Crystal record: Ta3Ru4Ti (I4/mmm)

Ta3Ru4Ti was modelled from Nb3Ru4Cu (I4/mmm; itself a constructed crystal) by replacing Cu by Ti, then replacing Nb by Ta.

Method
The DFT code relaxed the cell in r2SCAN, with the DFT code's soft PAW datasets, plane waves to 500 eV, Gaussian smearing of 0.1 eV. A copy was also relaxed with the hybrid HSE06 and PBEsol.

Computing times, on virtual CPUs of a shared AMD EPYC server
Method | k-points | One run
r2SCAN | 9×9×9 | 75 s on 1 CPU
PBEsol | 9×9×9 | 49 s on 1 CPU
r2SCAN+rVV10+SOC | 9×9×9 | 77 s on 2 CPUs
HSE06 | 7×7×7 | 46 s on 6 CPUs
One run is the wall time to compute the 8-atom cell from scratch, at fixed geometry with those k-points, plus any analysis of its bands, orbitals and charges, which differs between methods.

HSE06 tends to make a metal's bands too wide and its moments too large, so a GGA is often nearer to measurement. The density of states is a broadened average over interpolated bands, and can be 20% or more from the value at the Fermi level itself.

Properties
Property | Method and value
Formation energy (eV/atom) | r2SCAN gives −0.480, HSE06 gives −0.603, PBEsol gives −0.411
Volume per atom (Å³) | r2SCAN gives 15.39, HSE06 gives 15.26, PBEsol gives 15.15
Bulk modulus (GPa) | r2SCAN gives 260, HSE06 gives 270, PBEsol gives 265
Density of states at E_F (states/eV per atom) | r2SCAN gives 0.83, HSE06 gives 0.72, PBEsol gives 0.86

It has no band gap in r2SCAN, and the states at the Fermi level are mainly Ta d and Ru d. It has none in HSE06 either.

Stability
At 0 K, PBEsol finds no imaginary vibration at the zone centre, though the machine-learned potential PET-OMat-S finds it unstable, with imaginary vibration in a supercell of 32 atoms (down to 65i cm⁻¹).

Structure
The crystal is tetragonal (I4/mmm). Its primitive cell in JSON:
{"lattice_angstrom": [[0.0, -4.3251, 0.0], [-4.3251, 0.0, 0.0], [2.1625, -2.1625, -6.5832]], "species": ["Ti", "Ta", "Ta", "Ta", "Ru", "Ru", "Ru", "Ru"], "fractional": [[0.5, 0.5, 0.0], [0.0, 0.0, 0.0], [0.2509, 0.7491, 0.4982], [0.7491, 0.2509, 0.5018], [0.6188, 0.8812, 0.7625], [0.3812, 0.1188, 0.2375], [0.1188, 0.3812, 0.7625], [0.8812, 0.6188, 0.2375]]}